Relaxed surfaces of Tl3CdCl5 (C2/m)

Miller indices refer to the conventional cell with roughly a = 21.7 Å, b = 3.9 Å, c = 12.7 Å, beta = 108.3°. A slab's termination, or an adsorbate's site, needn't be the most stable one. Unless it was free, the lattice is the bulk crystal's, which may come from another functional.

A (10-1) slab (4 Cd, 20 Cl and 12 Tl atoms), relaxed in r2SCAN+rVV10:
36
Lattice="3.9994 0 0 0 21.1795 0 0 0 24.1389" pbc="T T F"
Cl 2 2.332 7.339
Cl 0 5.446 7.438
Tl 0 20.971 7.352
Tl 0 11.817 7.582
Tl 0 16.576 7.703
Cl 2 8.978 7.91
Cl 2 14.136 7.981
Cl 2 18.938 8.24
Cd 2 6.559 8.72
Cd 0 3.129 8.876
Cl 0 0.879 10.197
Cl 2 4.218 10.273
Cl 0 11.926 10.447
Cl 0 7.14 10.454
Cl 0 16.879 10.61
Tl 2 9.584 10.787
Tl 2 14.566 11.069
Tl 2 19.222 11.357
Tl 2 1.958 12.782
Tl 2 6.613 13.07
Tl 2 11.596 13.352
Cl 0 4.3 13.529
Cl 0 9.253 13.692
Cl 0 14.04 13.685
Cl 2 16.961 13.866
Cl 0 20.301 13.942
Cd 0 18.051 15.263
Cd 2 14.62 15.419
Cl 2 2.241 15.899
Cl 2 7.044 16.158
Cl 2 12.201 16.229
Tl 0 4.603 16.436
Tl 0 9.362 16.557
Cl 0 15.734 16.701
Tl 0 0.208 16.787
Cl 2 18.848 16.8

A (001) slab (4 Cd, 20 Cl and 12 Tl atoms), relaxed in r2SCAN+rVV10:
36
Lattice="3.9994 0 0 -1.9997 11.3586 0 0 0 34.9008" pbc="T T F"
Cl 2 0.358 7.525
Tl 0 2.349 7.552
Tl 0 7.02 7.778
Cl 2 8.848 8.66
Cl 2 4.643 9.166
Tl 0 10.603 10.281
Cl 0 1.818 10.799
Cd 0 4.315 10.912
Cl 0 7.015 10.978
Cl 2 4.503 12.688
Cd 2 7.203 12.707
Cl 2 9.738 12.945
Tl 2 1.358 13.849
Cl 0 6.911 14.445
Cl 0 2.889 15.574
Tl 2 9.057 15.83
Tl 2 5.115 16.521
Cl 0 11.151 16.544
Tl 0 1.608 18.38
Cl 0 6.931 18.357
Tl 2 9.025 19.071
Cl 2 3.834 19.327
Cl 0 11.171 20.456
Tl 0 5.365 21.052
Cl 2 8.344 21.955
Cl 0 2.221 22.213
Cd 2 10.878 22.193
Cl 0 11.067 23.923
Cd 2 2.408 23.989
Cl 2 4.905 24.101
Tl 0 7.479 24.62
Cl 0 2.08 25.735
Cl 2 9.234 26.241
Tl 0 11.062 27.122
Tl 2 4.374 27.348
Cl 0 6.365 27.375

A (20-3) slab (6 Cd, 30 Cl and 18 Tl atoms), relaxed in r2SCAN+rVV10 with the first 20 atoms held:
54
Lattice="3.9994 0 0 1.9997 31.438 0 0 0 28.4392" pbc="T T F"
Cl 3.999 26.461 12.392
Tl 2 1.355 13.144
Cl 2 29.725 13.122
Tl 2 13.988 13.246
Cl 3.999 16.399 13.27
Cd 3.999 23.98 13.542
Cd 2 27.315 13.902
Cl 3.999 3.458 14.174
Tl 2 5.869 14.198
Tl 2 18.501 14.3
Cl 3.999 21.57 14.322
Cl 2 24.834 15.052
Cl 3.999 8.283 15.169
Tl 2 10.498 15.264
Cl 3.999 27.698 15.622
Cl 3.999 12.96 15.806
Tl 2 30.16 16.164
Cl 2 0.937 16.259
Cl 2 15.825 16.377
Tl 2 22.157 17.128
Tl 3.999 0.185 6.427
Cl 3.999 29.906 7.55
Cl 2 2.436 7.69
Cl 3.999 5.572 8.332
Cd 3.999 3.065 9.291
Cl 2 8.933 9.37
Tl 3.999 11.882 9.439
Cd 2 6.431 9.826
Cl 2 14.092 10.151
Tl 3.999 16.615 10.345
Cl 3.999 0.746 10.45
Tl 3.999 29.832 10.478
Cl 2 3.89 10.888
Cl 2 18.845 11.191
Tl 3.999 21.13 11.25
Cl 3.999 6.736 11.638
Cl 2 23.531 11.823
Tl 2 9.158 12.274
Cl 3.999 11.491 12.283
Tl 3.999 3.255 17.114
Cl 3.999 19.1 17.198
Cl 2 5.708 17.292
Cd 2 13.292 17.589
Cd 3.999 16.663 17.976
Tl 3.999 7.976 18.07
Cl 2 10.745 18.137
Cl 3.999 24.271 18.207
Tl 2 26.448 18.232
Cl 3.999 14.121 19.036
Cl 2 17.05 19.657
Cl 2 21.669 20.058
Tl 3.999 19.495 20.321
Cl 2 26.035 21.025
Tl 3.999 23.917 21.333
